Relaxed surfaces of GaAl11O17 (P63/mmc)

Miller indices refer to the conventional cell with roughly a = 5.6 Å, c = 22.7 Å. A slab's termination, or an adsorbate's site, needn't be the most stable one. Unless it was free, the lattice is the bulk crystal's, which may come from another functional.

A (0001) slab (44 Al, 4 Ga and 68 O atoms), relaxed in r2SCAN with the first 68 atoms held:
116
Lattice="5.5955 0 0 0 9.6917 0 0 0 34.9743" pbc="T T F"
Al 2.798 1.615 11.52
Al 0 6.461 11.52
O 1.318 0.761 12.08
O 4.277 0.761 12.08
O 2.798 3.324 12.08
O 1.48 5.607 12.08
O 4.116 5.607 12.08
O 0 8.17 12.08
O 0 3.231 12.209
O 2.798 8.076 12.209
Al 0 1.622 13.366
Al 1.393 4.035 13.366
Al 4.202 4.035 13.366
Al 2.798 6.468 13.366
Al 1.404 8.881 13.366
Al 4.191 8.881 13.366
O 0 0 14.148
O 2.798 4.846 14.148
O 1.38 2.434 14.244
O 4.215 2.434 14.244
O 0 4.825 14.244
O 1.417 7.279 14.244
O 4.178 7.279 14.244
O 2.798 9.67 14.244
Al 2.798 1.615 14.945
Al 0 6.461 14.945
O 2.798 1.615 16.64
Ga 0 3.231 16.64
O 0 6.461 16.64
Ga 2.798 8.076 16.64
Al 2.798 1.615 18.335
Al 0 6.461 18.335
O 1.38 2.434 19.035
O 4.215 2.434 19.035
O 0 4.825 19.035
O 1.417 7.279 19.035
O 4.178 7.279 19.035
O 2.798 9.67 19.035
O 0 0 19.131
O 2.798 4.846 19.131
Al 0 1.622 19.913
Al 1.393 4.035 19.913
Al 4.202 4.035 19.913
Al 2.798 6.468 19.913
Al 1.404 8.881 19.913
Al 4.191 8.881 19.913
O 0 3.231 21.07
O 2.798 8.076 21.07
O 1.318 0.761 21.199
O 4.277 0.761 21.199
O 2.798 3.324 21.199
O 1.48 5.607 21.199
O 4.116 5.607 21.199
O 0 8.17 21.199
Al 2.798 1.615 21.76
Al 0 6.461 21.76
Al 0 0 22.322
Al 2.798 4.846 22.322
Al 0 3.231 22.884
Al 2.798 8.076 22.884
O 0 1.522 23.445
O 1.48 4.085 23.445
O 4.116 4.085 23.445
O 2.798 6.368 23.445
O 1.318 8.931 23.445
O 4.277 8.931 23.445
O 2.798 1.615 23.574
O 0 6.461 23.574
Al 0 3.233 6.949
Al 2.798 8.075 7.306
O 2.798 0.045 7.645
O 1.359 7.244 7.644
O 4.236 7.244 7.644
O 1.401 2.427 7.679
O 4.194 2.427 7.679
O 0 4.849 7.678
O 2.798 4.857 7.763
O 0 9.684 7.776
Al 1.391 0.844 8.542
Al 4.205 0.844 8.542
Al 2.798 3.227 8.512
Al 1.381 5.623 8.544
Al 4.214 5.623 8.544
Al 0 8.072 8.57
O 2.798 1.606 9.693
O 0 6.469 9.69
O 0 1.518 9.836
O 1.479 4.093 9.834
O 4.116 4.093 9.834
O 2.798 6.383 9.819
O 1.326 8.918 9.823
O 4.269 8.918 9.823
Al 0 3.235 10.399
Al 2.798 8.073 10.435
Al 0 0.002 10.966
Al 2.798 4.844 10.961
Al 1.382 5.625 24.704
Al 5.581 8.079 24.702
Al 1.411 0.824 24.77
Al 4.197 0.831 24.759
Al 2.802 3.213 24.779
Al 4.204 5.648 24.755
O 2.788 4.856 25.519
O 0.004 9.679 25.511
O 2.809 0.005 25.592
O 1.4 2.424 25.602
O 4.2 2.425 25.599
O 0.004 4.862 25.593
O 1.357 7.238 25.634
O 4.222 7.267 25.599
Al 0.001 3.23 26.332
Al 2.843 8.101 26.306
Ga 0.938 6.876 27.777
O 5.587 3.39 28.043
O 2.468 7.773 27.964
Ga 5.475 4.82 29.052

A (0001) slab (44 Al, 4 Ga and 68 O atoms), relaxed in r2SCAN with the first 68 atoms held:
116
Lattice="5.5955 0 0 0 9.6917 0 0 0 34.9743" pbc="T T F"
Al 2.798 1.615 11.52
Al 0 6.461 11.52
O 1.318 0.761 12.08
O 4.277 0.761 12.08
O 2.798 3.324 12.08
O 1.48 5.607 12.08
O 4.116 5.607 12.08
O 0 8.17 12.08
O 0 3.231 12.209
O 2.798 8.076 12.209
Al 0 1.622 13.366
Al 1.393 4.035 13.366
Al 4.202 4.035 13.366
Al 2.798 6.468 13.366
Al 1.404 8.881 13.366
Al 4.191 8.881 13.366
O 0 0 14.148
O 2.798 4.846 14.148
O 1.38 2.434 14.244
O 4.215 2.434 14.244
O 0 4.825 14.244
O 1.417 7.279 14.244
O 4.178 7.279 14.244
O 2.798 9.67 14.244
Al 2.798 1.615 14.945
Al 0 6.461 14.945
O 2.798 1.615 16.64
Ga 0 3.231 16.64
O 0 6.461 16.64
Ga 2.798 8.076 16.64
Al 2.798 1.615 18.335
Al 0 6.461 18.335
O 1.38 2.434 19.035
O 4.215 2.434 19.035
O 0 4.825 19.035
O 1.417 7.279 19.035
O 4.178 7.279 19.035
O 2.798 9.67 19.035
O 0 0 19.131
O 2.798 4.846 19.131
Al 0 1.622 19.913
Al 1.393 4.035 19.913
Al 4.202 4.035 19.913
Al 2.798 6.468 19.913
Al 1.404 8.881 19.913
Al 4.191 8.881 19.913
O 0 3.231 21.07
O 2.798 8.076 21.07
O 1.318 0.761 21.199
O 4.277 0.761 21.199
O 2.798 3.324 21.199
O 1.48 5.607 21.199
O 4.116 5.607 21.199
O 0 8.17 21.199
Al 2.798 1.615 21.76
Al 0 6.461 21.76
Al 0 0 22.322
Al 2.798 4.846 22.322
Al 0 3.231 22.884
Al 2.798 8.076 22.884
O 0 1.522 23.445
O 1.48 4.085 23.445
O 4.116 4.085 23.445
O 2.798 6.368 23.445
O 1.318 8.931 23.445
O 4.277 8.931 23.445
O 2.798 1.615 23.574
O 0 6.461 23.574
Al 0 3.233 6.966
Al 2.798 8.075 7.315
O 2.798 0.046 7.643
O 1.358 7.243 7.642
O 4.237 7.243 7.642
O 1.403 2.426 7.679
O 4.193 2.426 7.679
O 0 4.85 7.677
O 2.798 4.855 7.762
O 0 9.685 7.775
Al 1.39 0.843 8.545
Al 4.205 0.843 8.545
Al 2.798 3.227 8.518
Al 1.382 5.624 8.547
Al 4.213 5.624 8.547
Al 0 8.072 8.57
O 2.798 1.607 9.692
O 0 6.468 9.689
O 0 1.518 9.834
O 1.479 4.092 9.832
O 4.116 4.092 9.832
O 2.798 6.384 9.817
O 1.327 8.918 9.82
O 4.268 8.918 9.82
Al 0 3.235 10.404
Al 2.798 8.073 10.439
Al 0 0.002 10.97
Al 2.798 4.844 10.966
Al 1.39 5.672 24.733
Al 4.207 5.67 24.736
Al 1.409 0.812 24.757
Al 4.186 0.811 24.755
Al 2.796 3.215 24.763
Al 0.002 8.076 24.756
O 0 0.005 25.514
O 2.798 4.86 25.536
O 2.798 0.014 25.604
O 1.404 2.42 25.589
O 4.188 2.419 25.586
O 0.002 4.878 25.639
O 1.394 7.266 25.581
O 4.205 7.266 25.578
Al 5.591 3.188 26.294
Al 2.802 8.093 26.287
O 5.581 3.456 28.007
O 2.805 7.779 27.993
Ga 0.018 5.182 28.3
Ga 2.738 6.091 28.431
